Relaxed surfaces of Nb3S4 (Pnnm)

Miller indices refer to the conventional cell with roughly a = 12.9 Å, b = 5.8 Å, c = 3.3 Å. A slab's termination, or an adsorbate's site, needn't be the most stable one. Unless it was free, the lattice is the bulk crystal's, which may come from another functional.

A (100) slab (24 Nb and 32 S atoms, net moment 1.5 μB), relaxed in r2SCAN+rVV10 with the first 20 atoms held:
56
Lattice="8.7721 0 0 1.0781 8.7056 0 0 0 27.6144" pbc="T T F"
S 3.716 0.758 12.172
S 0.519 1.892 12.233
S 6.179 2.935 12.172
S 2.981 4.068 12.233
S 8.641 5.111 12.172
S 5.444 6.244 12.233
S 2.332 7.287 12.172
S 7.907 8.421 12.233
Nb 0.002 0.001 13.807
Nb 2.464 2.178 13.807
Nb 4.927 4.354 13.807
Nb 7.389 6.531 13.807
S 1.941 0.283 15.382
S 7.519 1.418 15.443
S 4.404 2.459 15.382
S 1.209 3.595 15.443
S 6.866 4.635 15.382
S 3.672 5.771 15.443
S 9.329 6.812 15.382
S 6.134 7.948 15.443
Nb 5.379 0.775 7.5
Nb 4.533 7.776 7.519
S 3.609 0.873 9.041
S 0.543 1.876 9.028
S 6.147 2.912 8.956
S 2.998 4.045 9.028
S 8.631 5.122 9.011
S 2.356 7.318 8.959
S 7.944 8.345 9.044
S 5.526 6.205 9.052
Nb 0.007 0.046 10.576
Nb 5.575 1.138 10.629
Nb 2.397 2.251 10.615
Nb 8.025 3.317 10.578
Nb 4.88 4.353 10.574
Nb 1.725 5.5 10.579
Nb 7.381 6.542 10.607
Nb 4.189 7.664 10.63
Nb 0.047 0.001 17.038
Nb 5.67 1.036 17.035
Nb 2.529 2.102 17
Nb 8.121 3.216 16.984
Nb 4.92 4.308 17.04
Nb 1.815 5.393 16.986
Nb 7.4 6.521 17.007
Nb 4.278 7.556 17.037
S 1.928 0.308 18.586
S 4.382 2.478 18.587
S 1.31 3.474 18.573
S 6.838 4.721 18.563
S 9.258 6.858 18.57
S 6.144 7.936 18.603
S 7.552 1.438 18.655
S 3.645 5.742 18.659
Nb 8.274 3.543 20.095
Nb 1.431 5.243 20.114

A (100) slab (12 Nb and 16 S atoms), relaxed in r2SCAN+rVV10 with the first 14 atoms held:
28
Lattice="5.8092 0 0 0 6.573 0 0 0 26.0399" pbc="T T F"
Nb 5.754 0.001 10.586
Nb 2.849 1.643 10.612
Nb 5.754 3.287 10.586
Nb 2.849 4.929 10.612
S 1.893 0 12.172
S 4.735 1.642 12.233
S 1.893 3.287 12.172
S 4.735 4.928 12.233
Nb 0 0.002 13.807
Nb 0 3.289 13.807
S 3.916 0 15.443
S 1.074 1.642 15.382
S 3.916 3.287 15.443
S 1.074 4.928 15.382
Nb 2.924 1.592 7.494
Nb 2.924 4.878 7.494
S 1.824 3.271 8.926
S 1.824 6.558 8.926
S 4.797 1.642 9.013
S 4.797 4.929 9.013
Nb 0.04 0 17.021
Nb 2.991 1.643 17.016
Nb 0.04 3.286 17.021
Nb 2.991 4.929 17.016
S 3.948 0 18.59
S 1.033 1.643 18.559
S 3.948 3.286 18.59
S 1.033 4.929 18.559

A (110) slab (24 Nb and 32 S atoms, net moment 0.9 μB), relaxed in r2SCAN+rVV10 with the first 20 atoms held:
56
Lattice="6.573 0 0 0 14.0879 0 0 0 25.3646" pbc="T T F"
S 0 9.422 11.333
S 3.287 9.422 11.333
Nb 1.643 7.606 11.561
Nb 4.929 7.606 11.561
Nb 0.001 0.517 11.662
Nb 3.287 0.517 11.662
S 1.642 12.684 11.911
S 4.928 12.684 11.911
S 1.643 5.358 12.682
S 4.93 5.358 12.682
S 1.643 1.544 13.177
S 4.93 1.544 13.177
S 1.642 8.305 13.948
S 4.928 8.305 13.948
Nb 0.001 6.385 14.197
Nb 3.287 6.385 14.197
Nb 1.643 13.383 14.298
Nb 4.929 13.383 14.298
S 0 11.567 14.526
S 3.287 11.567 14.526
S 1.646 7.914 7.421
S 1.625 3.752 8.018
S 4.954 3.764 7.997
S 4.949 10.554 8.439
S 1.632 10.831 8.669
Nb 0.056 8.809 8.968
Nb 3.233 8.859 8.959
S 6.549 13.962 9.145
Nb 1.579 1.734 9.199
Nb 4.994 1.763 9.207
S 3.311 14.026 9.166
S 6.551 6.508 9.933
S 3.305 6.599 9.896
Nb 1.846 4.658 10.222
Nb 4.735 4.654 10.206
Nb 3.46 11.684 10.198
Nb 6.389 11.676 10.211
S 0.011 2.817 10.738
S 3.28 2.758 10.705
S 3.271 4.144 15.131
S 0.013 4.046 15.176
Nb 1.847 2.221 15.491
Nb 4.711 2.245 15.656
Nb 3.439 9.298 15.685
Nb 6.421 9.287 15.674
S 0.019 0.431 16.038
S 3.26 0.331 16.091
Nb 1.652 5.192 16.605
Nb 4.934 5.151 16.667
S 3.322 6.993 16.699
S 6.561 6.991 16.699
Nb 0.024 12.148 16.781
Nb 3.261 12.102 16.783
S 1.627 10.307 17.321
S 4.95 10.383 17.42
S 4.739 3.227 17.973

A (111) slab (48 Nb and 64 S atoms), relaxed in r2SCAN+rVV10 with the first 46 atoms held:
112
Lattice="13.3488 0 0 5.0561 13.1493 0 0 0 25.277" pbc="T T F"
S 6.7 6.982 10.737
S 13.374 6.982 10.737
S 3.308 7.035 10.778
S 9.982 7.035 10.778
Nb 8.294 11.904 10.911
Nb 14.968 11.904 10.911
S 1.547 3.625 11.039
S 8.221 3.625 11.039
S 4.831 3.678 11.084
S 11.505 3.678 11.084
S 10.035 10.172 11.445
S 16.71 10.172 11.445
S 6.645 10.106 11.463
S 13.32 10.106 11.463
Nb 3.189 1.894 11.637
Nb 6.525 1.869 11.63
Nb 9.863 1.894 11.637
Nb 13.2 1.869 11.63
Nb 6.573 5.019 12.303
Nb 13.247 5.019 12.303
Nb 3.285 8.144 12.974
Nb 9.959 8.144 12.974
Nb 6.622 8.169 12.979
Nb 13.296 8.169 12.979
S 11.558 13.082 13.147
S 18.233 13.082 13.147
S 8.166 13.016 13.162
S 14.841 13.016 13.162
S 8.318 6.359 13.529
S 14.993 6.359 13.529
S 4.926 6.413 13.57
S 11.601 6.413 13.57
Nb 9.912 11.282 13.703
Nb 16.586 11.282 13.703
S 3.165 3.003 13.831
S 9.839 3.003 13.831
S 6.449 3.056 13.876
S 13.124 3.056 13.876
S 4.979 9.55 14.237
S 11.654 9.55 14.237
S 8.264 9.483 14.255
S 14.938 9.483 14.255
Nb 1.469 1.247 14.422
Nb 8.143 1.247 14.422
Nb 4.807 1.272 14.429
Nb 11.481 1.272 14.429
S 6.663 1.143 7.563
S 13.337 1.143 7.563
S 3.23 1.17 7.55
S 9.904 1.17 7.55
Nb 6.79 9.336 7.633
Nb 9.946 9.309 7.645
Nb 13.465 9.336 7.633
Nb 16.62 9.309 7.645
S 8.362 7.522 7.929
S 15.036 7.522 7.929
S 5.032 7.583 7.909
S 11.707 7.583 7.909
S 3.319 4.227 8.21
S 6.575 4.206 8.209
S 9.993 4.227 8.21
S 13.25 4.206 8.209
Nb 6.736 12.575 8.339
Nb 13.41 12.575 8.339
S 5.03 10.76 8.593
S 11.704 10.76 8.593
S 8.435 10.861 8.642
S 15.11 10.861 8.642
Nb 4.927 2.468 8.84
Nb 11.601 2.468 8.84
Nb 1.589 2.514 8.859
Nb 8.263 2.514 8.859
Nb 4.997 5.575 9.54
Nb 11.672 5.575 9.54
Nb 5.014 8.775 10.139
Nb 8.333 8.772 10.126
Nb 11.688 8.775 10.139
Nb 15.007 8.772 10.126
S 1.496 0.519 10.423
S 4.89 0.538 10.356
S 8.17 0.519 10.423
S 11.564 0.538 10.356
Nb 8.125 4.417 15.064
Nb 14.8 4.417 15.064
Nb 4.93 7.507 15.772
Nb 8.234 7.548 15.773
Nb 11.605 7.507 15.773
Nb 14.908 7.548 15.773
S 6.617 12.335 15.831
S 13.292 12.335 15.83
S 9.917 12.46 16.067
S 16.592 12.46 16.067
Nb 4.835 10.615 16.309
Nb 11.509 10.614 16.309
S 6.582 5.776 16.429
S 13.257 5.776 16.429
S 3.193 5.728 16.478
S 9.867 5.728 16.478
S 4.766 2.387 16.735
S 11.44 2.387 16.735
Nb 6.765 0.811 16.863
Nb 13.439 0.812 16.863
Nb 3.003 0.645 17.072
Nb 9.677 0.645 17.072
Nb 2.512 3.346 17.069
Nb 9.185 3.345 17.07
S 9.946 8.828 17.06
S 16.62 8.828 17.06
S 6.523 8.866 17.057
S 13.198 8.866 17.057
S 1.428 1.819 18.613
S 8.103 1.818 18.613

A (210) slab (36 Nb and 48 S atoms, net moment 1.4 μB), relaxed in r2SCAN+rVV10 with the first 32 atoms held:
84
Lattice="6.573 0 0 0 17.3121 0 0 0 27.7" pbc="T T F"
S 1.643 2.866 11.697
S 4.93 2.866 11.697
S 0 15.896 11.739
S 3.287 15.896 11.739
Nb 1.643 9.132 12.012
Nb 4.929 9.132 12.012
Nb 0.002 13.413 12.044
Nb 3.289 13.413 12.044
Nb 1.643 0.383 12.077
Nb 4.929 0.383 12.077
S 0 10.931 12.35
S 3.287 10.931 12.35
S 1.643 6.649 12.392
S 4.93 6.649 12.392
S 0.002 0.92 13.937
S 3.288 0.92 13.937
S 1.642 13.86 13.897
S 4.928 13.86 13.897
Nb 0.001 7.164 14.148
Nb 3.287 7.164 14.148
Nb 1.641 2.808 14.197
Nb 4.928 2.808 14.197
Nb 0.001 15.765 14.247
Nb 3.287 15.765 14.247
S 0.002 4.696 14.458
S 3.288 4.696 14.458
S 1.642 9.068 14.498
S 4.928 9.068 14.498
S 0 11.998 16.045
S 3.287 11.998 16.045
S 1.643 16.279 16.003
S 4.93 16.279 16.003
S 0.05 14.92 6.654
S 1.879 6.428 7.328
S 0.044 2.35 7.351
S 3.237 2.385 7.366
S 3.327 14.844 7.479
Nb 0.353 17.166 7.738
Nb 2.907 17.238 7.774
S 1.643 10.877 7.935
S 4.95 10.879 7.927
Nb 1.431 13.278 7.896
Nb 5.219 13.275 7.889
Nb 4.934 4.071 7.985
Nb 1.633 4.166 7.952
S 4.938 0.371 9.519
S 1.594 0.421 9.675
S 3.318 4.723 9.698
S 6.554 4.853 9.675
Nb 1.882 6.702 9.783
Nb 0.003 11.159 9.821
Nb 3.297 11.201 9.816
Nb 3.284 2.279 9.941
Nb 6.564 2.339 9.93
Nb 4.728 6.677 9.967
S 6.569 8.595 10.086
S 3.292 8.698 10.094
S 1.638 13.103 10.213
S 4.949 13.11 10.203
Nb 1.643 5.127 16.372
Nb 4.932 5.15 16.384
Nb 3.101 9.518 16.446
Nb 1.643 13.812 16.396
Nb 4.929 13.799 16.412
Nb 0.182 9.519 16.451
S 1.647 2.61 16.595
S 4.929 2.624 16.593
S 0.023 6.984 16.676
S 3.265 6.983 16.678
S 4.928 9.874 18.162
Nb 0.001 3.125 18.265
Nb 3.289 3.155 18.267
S 0.035 14.395 18.289
S 3.241 14.35 18.311
Nb 4.813 16.338 18.414
Nb 1.759 16.36 18.402
S 1.651 10.084 18.463
Nb 3.352 11.887 18.483
Nb 6.522 11.895 18.478
S 1.636 4.859 18.871
S 4.941 4.865 18.873
S 0.001 0.705 18.994
S 3.287 0.811 19.138
S 4.947 12.288 20.239

A (310) slab (36 Nb and 48 S atoms, net moment 2.1 μB), relaxed in r2SCAN+rVV10 with the first 30 atoms held:
84
Lattice="6.573 0 0 0 21.6435 0 0 0 25.1144" pbc="T T F"
S 1.642 2.864 10.835
S 4.928 2.864 10.835
S 1.642 7.68 11.199
S 4.928 7.68 11.199
S 1.643 17.878 11.734
S 4.93 17.878 11.734
Nb 0.001 9.476 11.921
Nb 3.287 9.476 11.921
Nb 1.643 20.387 11.856
Nb 4.929 20.387 11.856
S 0.002 11.957 12.108
S 3.288 11.957 12.108
S 0 0.439 12.545
S 3.287 0.439 12.545
Nb 0.002 2.933 12.739
Nb 3.289 2.933 12.739
Nb 1.641 13.755 12.739
Nb 4.928 13.755 12.739
S 0 5.427 12.934
S 3.287 5.427 12.934
S 0.002 15.553 13.37
S 3.288 15.553 13.37
Nb 1.643 7.122 13.623
Nb 4.929 7.122 13.623
Nb 0.001 18.033 13.557
Nb 3.287 18.033 13.557
S 1.643 9.631 13.745
S 4.93 9.631 13.745
S 1.642 19.83 14.28
S 4.928 19.83 14.28
S 1.643 7.978 7.218
S 1.631 12.651 7.735
S 4.941 12.661 7.741
S 1.645 1.014 8.201
S 4.933 1.043 8.188
S 3.286 16.678 8.317
S 6.57 16.773 8.495
Nb 1.646 3.405 8.569
Nb 4.933 3.435 8.593
S 0.014 5.203 8.71
S 3.275 5.201 8.738
Nb 0.007 14.24 8.677
Nb 3.278 14.201 8.666
Nb 0.35 7.641 9.136
Nb 2.936 7.639 9.141
Nb 1.782 18.29 9.365
Nb 4.788 18.289 9.371
S 0.008 10.157 9.481
S 3.279 10.156 9.48
S 3.302 20.233 9.881
S 6.572 20.183 9.894
Nb 3.292 1.082 10.076
Nb 6.57 1.069 10.071
Nb 1.641 11.913 10.142
Nb 4.932 11.898 10.135
S 1.647 14.423 10.412
S 4.926 14.408 10.411
S 1.654 2.879 14.598
S 4.927 2.894 14.599
S 1.665 13.143 15.064
S 4.952 13.112 15.109
Nb 1.648 15.624 15.307
Nb 4.922 15.629 15.344
Nb 0.009 4.69 15.366
Nb 3.287 4.712 15.37
S 0.02 7.222 15.605
S 3.283 7.285 15.6
Nb 1.484 9.205 16.097
Nb 5.097 9.218 16.126
S 6.566 17.346 16.071
S 3.307 17.386 16.068
Nb 6.165 19.861 16.305
Nb 3.77 19.919 16.378
Nb 1.913 2.219 16.822
Nb 4.712 2.261 16.834
Nb 3.247 13.284 16.8
Nb 0.088 13.397 16.805
S 0.002 0.59 16.861
S 3.272 10.76 16.935
S 0.035 10.9 17.066
S 1.662 4.584 17.28
S 4.931 4.622 17.274
S 3.358 0.382 17.697
S 4.902 14.822 17.782

A (011) slab (48 Nb and 64 S atoms), relaxed in r2SCAN+rVV10 with the first 48 atoms held:
112
Lattice="12.8344 0 0 0 13.3488 0 0 0 25.2254" pbc="T T F"
S 1.575 0.126 10.279
S 4.843 3.462 10.282
S 1.575 6.801 10.279
S 4.843 10.136 10.282
Nb 6.417 1.72 11.181
Nb 9.639 1.671 11.155
Nb 3.196 1.767 11.209
Nb 9.613 5.008 11.156
Nb 0 5.055 11.184
Nb 3.222 5.104 11.21
Nb 9.639 8.345 11.155
Nb 3.196 8.442 11.209
Nb 6.417 8.394 11.181
Nb 0 11.73 11.184
Nb 9.613 11.682 11.156
Nb 3.222 11.778 11.21
S 11.199 0.029 12.115
S 11.26 3.313 12.083
S 8.053 3.366 12.114
S 7.992 6.649 12.086
S 11.199 6.703 12.115
S 8.053 10.041 12.114
S 11.26 9.988 12.083
S 7.992 13.323 12.086
S 1.636 1.79 13.111
S 4.843 1.843 13.143
S 4.782 5.128 13.111
S 1.575 5.182 13.14
S 1.636 8.465 13.111
S 4.843 8.518 13.143
S 4.782 11.802 13.111
S 1.575 11.857 13.14
Nb 6.417 0.102 14.041
Nb 9.639 0.053 14.015
Nb 0 3.437 14.045
Nb 9.613 3.389 14.016
Nb 9.639 6.727 14.015
Nb 6.417 6.776 14.041
Nb 0 10.111 14.045
Nb 9.613 10.064 14.016
Nb 3.196 0.149 14.07
Nb 3.222 3.486 14.071
Nb 3.196 6.824 14.07
Nb 3.222 10.16 14.071
S 11.26 1.695 14.943
S 7.992 5.031 14.946
S 11.26 8.369 14.943
S 7.992 11.705 14.946
S 1.625 1.622 7.374
S 4.763 1.722 7.36
S 4.785 4.96 7.363
S 1.649 5.056 7.361
S 1.625 8.297 7.374
S 4.763 8.397 7.36
S 4.785 11.634 7.363
S 1.649 11.73 7.361
Nb 3.242 0.025 8.353
Nb 3.174 3.363 8.353
Nb 3.242 6.699 8.353
Nb 3.174 10.037 8.353
Nb 6.322 3.284 8.47
Nb 9.606 3.323 8.508
Nb 0.093 6.606 8.473
Nb 9.632 6.597 8.517
Nb 6.322 9.958 8.47
Nb 9.606 9.997 8.508
Nb 0.093 13.281 8.473
Nb 9.632 13.271 8.517
S 7.972 1.591 9.176
S 11.248 1.632 9.225
S 11.297 4.911 9.193
S 7.972 8.265 9.176
S 11.248 8.307 9.225
S 11.297 11.585 9.193
S 7.97 4.987 9.263
S 7.97 11.661 9.263
S 4.8 0.064 10.252
S 1.619 3.402 10.253
S 4.8 6.739 10.252
S 1.619 10.076 10.253
S 8.037 1.755 14.973
S 11.218 5.093 14.973
S 8.037 8.429 14.973
S 11.218 11.767 14.973
S 1.553 0.17 15.962
S 4.88 0.246 16.033
S 4.831 3.524 16
S 1.555 3.566 16.049
S 1.553 6.844 15.962
S 4.88 6.921 16.033
S 1.555 10.241 16.049
S 4.831 10.199 16
Nb 3.189 1.834 16.717
Nb 3.214 5.235 16.708
Nb 3.189 8.508 16.717
Nb 3.214 11.909 16.708
Nb 12.739 1.873 16.755
Nb 6.511 5.225 16.753
Nb 12.739 8.547 16.755
Nb 6.511 11.899 16.753
Nb 9.591 1.794 16.873
Nb 9.659 5.132 16.872
Nb 9.591 8.469 16.873
Nb 9.659 11.806 16.872
S 8.066 0.101 17.864
S 11.202 0.197 17.862
S 11.18 3.434 17.865
S 8.042 3.535 17.852
S 8.066 6.775 17.864
S 11.202 6.871 17.862
S 11.18 10.109 17.865
S 8.042 10.209 17.852
